Relaxed structures from a DFT study of the reaction SiH4(g) → SiH3* + H* (dissociative adsorption; SiH3 goes to the Ge rest atom and H to the Ge adatom) at an adatom and the nearest rest atom (bare Ge and bare Ge) on clean Ge(111)-2×2 with adatoms

They can include metastable forms and reference structures, such as a clean host or a free molecule. Learned potentials proposed many of the starting structures, and made any amorphous part.

A slab (Ge99H16Si), relaxed in r2SCAN+rVV10 with the first 36 atoms held:
116
Lattice="13.8573 0 0 6.9286 12.0007 0 0 0 30" pbc="T T F"
H 0 0 6
H 6.929 0 6
H 3.464 2 6
H 10.393 2 6
H 6.929 4 6
H 13.857 4 6
H 3.464 6 6
H 10.393 6 6
H 6.929 8.001 6
H 13.857 8.001 6
H 10.393 10.001 6
H 17.322 10.001 6
Ge 0 0 7.54
Ge 6.929 0 7.54
Ge 3.464 2 7.54
Ge 10.393 2 7.54
Ge 6.929 4 7.54
Ge 13.857 4 7.54
Ge 3.464 6 7.54
Ge 10.393 6 7.54
Ge 6.929 8.001 7.54
Ge 13.857 8.001 7.54
Ge 10.393 10.001 7.54
Ge 17.322 10.001 7.54
Ge 2.309 0 8.357
Ge 9.238 0 8.357
Ge 5.774 2 8.357
Ge 12.703 2 8.357
Ge 2.309 4 8.357
Ge 9.238 4 8.357
Ge 5.774 6 8.357
Ge 12.703 6 8.357
Ge 9.238 8.001 8.357
Ge 16.167 8.001 8.357
Ge 5.774 10.001 8.357
Ge 12.703 10.001 8.357
Ge 2.305 0.009 10.807
Ge 5.774 2 10.759
Ge 12.711 2.001 10.808
Ge 2.305 3.993 10.807
Ge 9.234 4.009 10.807
Ge 5.783 6.001 10.807
Ge 12.703 6 10.759
Ge 9.234 7.993 10.807
Ge 16.163 8.009 10.807
Ge 5.774 10.001 10.76
Ge 12.711 10.001 10.807
Ge 16.163 11.994 10.807
Ge 4.631 0.019 11.595
Ge 8.061 2 11.595
Ge 4.631 3.98 11.595
Ge 11.56 4.02 11.596
Ge 14.99 6 11.596
Ge 4.631 8.02 11.596
Ge 11.56 7.98 11.596
Ge 8.061 10 11.596
Ge 18.488 11.98 11.595
Ge 1.155 2 11.67
Ge 8.084 6.001 11.669
Ge 15.012 10.001 11.67
Ge 4.658 0.073 14.045
Ge 7.997 2.002 14.044
Ge 4.662 3.926 14.044
Ge 11.588 4.074 14.047
Ge 14.926 6.001 14.047
Ge 11.59 7.926 14.046
Ge 4.66 8.074 14.045
Ge 7.997 10.002 14.046
Ge 18.519 11.927 14.045
Ge 15.01 2.002 14.145
Ge 8.084 6.003 14.145
Ge 15.011 10.003 14.145
Ge 10.392 1.997 14.477
Ge 3.465 5.997 14.475
Ge 10.391 9.997 14.478
Ge 0.003 0.007 15.003
Ge 3.457 1.999 15
Ge 6.933 4.007 14.999
Ge 13.859 3.995 15.003
Ge 10.386 6 15.004
Ge 6.931 7.996 15.002
Ge 13.862 8.007 15.002
Ge 17.315 10 15
Ge 13.858 11.997 15
Ge 10.391 2.023 16.868
Ge 17.315 6.017 16.865
Ge 10.393 10.022 16.869
Ge 6.843 0.154 17.498
Ge 3.632 2.011 17.499
Ge 6.839 3.862 17.498
Ge 13.771 4.153 17.506
Ge 10.561 6.012 17.506
Ge 13.769 7.864 17.502
Ge 6.843 8.155 17.503
Ge 17.488 10.011 17.5
Ge 20.696 11.862 17.504
Ge 9.289 0.099 18.019
Ge 12.595 2.006 18.031
Ge 9.285 3.922 18.031
Ge 16.22 4.099 18.025
Ge 5.668 6.007 18.024
Ge 16.216 7.921 18.026
Ge 9.291 8.102 18.026
Ge 12.6 10.009 18.027
Ge 9.288 11.923 18.031
Ge 5.773 2.008 18.76
Ge 12.703 6.009 18.764
Ge 19.627 10.006 18.763
Ge 10.385 1.999 19.458
Ge 17.322 6.007 19.456
Ge 10.394 10.008 19.459
H 15.142 9.691 20.258
H 14.059 11.792 20.807
Si 14.863 10.667 21.344
H 16.147 11.176 21.882
H 14.107 9.985 22.423

A slab (Ge99H16Si), relaxed in r2SCAN+rVV10 with the first 36 atoms held:
116
Lattice="13.8573 0 0 6.9286 12.0007 0 0 0 30" pbc="T T F"
H 0 0 6
H 6.929 0 6
H 3.464 2 6
H 10.393 2 6
H 6.929 4 6
H 13.857 4 6
H 3.464 6 6
H 10.393 6 6
H 6.929 8.001 6
H 13.857 8.001 6
H 10.393 10.001 6
H 17.322 10.001 6
Ge 0 0 7.54
Ge 6.929 0 7.54
Ge 3.464 2 7.54
Ge 10.393 2 7.54
Ge 6.929 4 7.54
Ge 13.857 4 7.54
Ge 3.464 6 7.54
Ge 10.393 6 7.54
Ge 6.929 8.001 7.54
Ge 13.857 8.001 7.54
Ge 10.393 10.001 7.54
Ge 17.322 10.001 7.54
Ge 2.309 0 8.357
Ge 9.238 0 8.357
Ge 5.774 2 8.357
Ge 12.703 2 8.357
Ge 2.309 4 8.357
Ge 9.238 4 8.357
Ge 5.774 6 8.357
Ge 12.703 6 8.357
Ge 9.238 8.001 8.357
Ge 16.167 8.001 8.357
Ge 5.774 10.001 8.357
Ge 12.703 10.001 8.357
Ge 2.305 0.008 10.807
Ge 5.773 2 10.76
Ge 12.71 2.001 10.808
Ge 2.304 3.993 10.807
Ge 9.233 4.009 10.807
Ge 5.782 6.001 10.808
Ge 12.702 6.001 10.76
Ge 9.233 7.993 10.807
Ge 16.162 8.009 10.807
Ge 5.774 10.001 10.76
Ge 12.711 10.001 10.808
Ge 16.162 11.993 10.807
Ge 4.63 0.019 11.596
Ge 8.061 1.999 11.595
Ge 4.63 3.98 11.594
Ge 11.559 4.02 11.596
Ge 14.989 6 11.596
Ge 4.63 8.02 11.596
Ge 11.559 7.98 11.596
Ge 8.061 10 11.596
Ge 18.488 11.98 11.596
Ge 1.154 2 11.669
Ge 8.083 6.001 11.669
Ge 15.012 10 11.67
Ge 4.66 0.075 14.047
Ge 7.998 2.001 14.045
Ge 4.661 3.926 14.044
Ge 11.589 4.075 14.047
Ge 14.926 6.002 14.046
Ge 11.59 7.927 14.047
Ge 18.517 8.075 14.048
Ge 7.998 10.002 14.047
Ge 18.519 11.926 14.046
Ge 15.01 2.002 14.144
Ge 8.082 6.002 14.143
Ge 15.011 10.002 14.145
Ge 10.394 1.998 14.475
Ge 3.464 5.998 14.474
Ge 10.393 9.999 14.476
Ge 0.004 0.007 15.002
Ge 3.455 2.001 14.999
Ge 6.932 4.007 14.997
Ge 13.86 3.995 15.001
Ge 10.384 6 15.002
Ge 6.931 7.995 15.002
Ge 13.861 8.008 15.003
Ge 17.313 10.001 15.004
Ge 13.861 11.995 15.002
Ge 10.385 2.017 16.866
Ge 17.312 6.021 16.865
Ge 10.385 10.018 16.868
Ge 6.843 0.152 17.505
Ge 3.627 2.013 17.5
Ge 6.839 3.864 17.495
Ge 13.771 4.153 17.504
Ge 10.558 6.011 17.504
Ge 13.766 7.862 17.506
Ge 6.842 8.153 17.504
Ge 17.487 10.012 17.506
Ge 20.695 11.862 17.504
Ge 9.289 0.102 18.03
Ge 12.594 2.007 18.024
Ge 9.285 3.92 18.027
Ge 16.218 4.102 18.026
Ge 5.665 6.006 18.02
Ge 16.214 7.92 18.034
Ge 9.289 8.1 18.028
Ge 12.593 10.008 18.027
Ge 9.285 11.921 18.03
Ge 5.77 2.008 18.751
Ge 12.699 6.005 18.761
Ge 19.629 10.005 18.762
Ge 10.39 2.01 19.459
Ge 3.467 6.002 19.458
Ge 10.39 10.007 19.46
H 7.325 4.72 20.514
H 7.779 2.666 21.715
Si 7.118 3.99 21.789
H 5.666 3.82 22.035
H 7.718 4.779 22.893

A slab (Ge99H16Si), relaxed in r2SCAN+rVV10 with the first 36 atoms held:
116
Lattice="13.8573 0 0 6.9286 12.0007 0 0 0 30" pbc="T T F"
H 0 0 6
H 6.929 0 6
H 3.464 2 6
H 10.393 2 6
H 6.929 4 6
H 13.857 4 6
H 3.464 6 6
H 10.393 6 6
H 6.929 8.001 6
H 13.857 8.001 6
H 10.393 10.001 6
H 17.322 10.001 6
Ge 0 0 7.54
Ge 6.929 0 7.54
Ge 3.464 2 7.54
Ge 10.393 2 7.54
Ge 6.929 4 7.54
Ge 13.857 4 7.54
Ge 3.464 6 7.54
Ge 10.393 6 7.54
Ge 6.929 8.001 7.54
Ge 13.857 8.001 7.54
Ge 10.393 10.001 7.54
Ge 17.322 10.001 7.54
Ge 2.309 0 8.357
Ge 9.238 0 8.357
Ge 5.774 2 8.357
Ge 12.703 2 8.357
Ge 2.309 4 8.357
Ge 9.238 4 8.357
Ge 5.774 6 8.357
Ge 12.703 6 8.357
Ge 9.238 8.001 8.357
Ge 16.167 8.001 8.357
Ge 5.774 10.001 8.357
Ge 12.703 10.001 8.357
Ge 2.306 0.008 10.807
Ge 5.775 2.001 10.76
Ge 12.71 2.001 10.808
Ge 2.304 3.992 10.807
Ge 9.233 4.008 10.807
Ge 5.783 6.001 10.807
Ge 12.702 6.001 10.76
Ge 9.234 7.993 10.808
Ge 16.162 8.01 10.807
Ge 5.775 10.001 10.76
Ge 12.711 10.001 10.808
Ge 16.163 11.993 10.807
Ge 4.631 0.02 11.597
Ge 8.062 1.999 11.597
Ge 4.631 3.98 11.594
Ge 11.559 4.021 11.596
Ge 14.99 6 11.594
Ge 4.631 8.02 11.595
Ge 11.559 7.98 11.597
Ge 8.061 10 11.596
Ge 18.489 11.98 11.595
Ge 1.155 1.999 11.668
Ge 8.084 6 11.669
Ge 15.012 10.001 11.67
Ge 4.662 0.072 14.049
Ge 8.003 1.999 14.048
Ge 4.663 3.923 14.043
Ge 11.589 4.072 14.047
Ge 14.926 6.002 14.045
Ge 11.589 7.925 14.047
Ge 18.518 8.076 14.046
Ge 8.001 10.001 14.047
Ge 18.52 11.926 14.045
Ge 1.155 2.001 14.143
Ge 8.083 6 14.144
Ge 15.012 10.002 14.146
Ge 10.399 1.997 14.482
Ge 3.467 5.997 14.468
Ge 10.395 9.997 14.483
Ge 0.005 0.006 15.001
Ge 3.457 1.999 15.001
Ge 6.933 4.004 14.998
Ge 13.862 3.994 14.999
Ge 10.385 5.999 15.002
Ge 6.932 7.994 15
Ge 13.861 8.007 15.002
Ge 17.314 10.001 15.003
Ge 13.862 11.995 15.004
Ge 10.383 2.019 16.873
Ge 17.307 6.021 16.859
Ge 10.382 10.016 16.875
Ge 6.84 0.155 17.508
Ge 3.629 2.012 17.503
Ge 6.838 3.863 17.495
Ge 13.768 4.15 17.502
Ge 10.557 6.012 17.505
Ge 13.765 7.864 17.505
Ge 6.843 8.153 17.503
Ge 17.487 10.016 17.504
Ge 20.694 11.864 17.503
Ge 9.287 0.102 18.035
Ge 12.592 2.006 18.034
Ge 9.283 3.921 18.031
Ge 16.216 4.101 18.021
Ge 5.663 6.006 18.012
Ge 16.214 7.922 18.028
Ge 9.287 8.098 18.035
Ge 12.592 10.009 18.031
Ge 9.284 11.922 18.034
Ge 5.77 2.011 18.762
Ge 12.7 6.004 18.76
Ge 19.63 10.006 18.759
Ge 10.388 2.01 19.468
Ge 3.468 6.004 19.451
Ge 10.39 10.008 19.467
H 7.275 4.839 20.446
H 8.085 2.912 21.672
Si 7.747 4.352 21.765
H 8.952 5.119 22.163
H 6.674 4.547 22.77
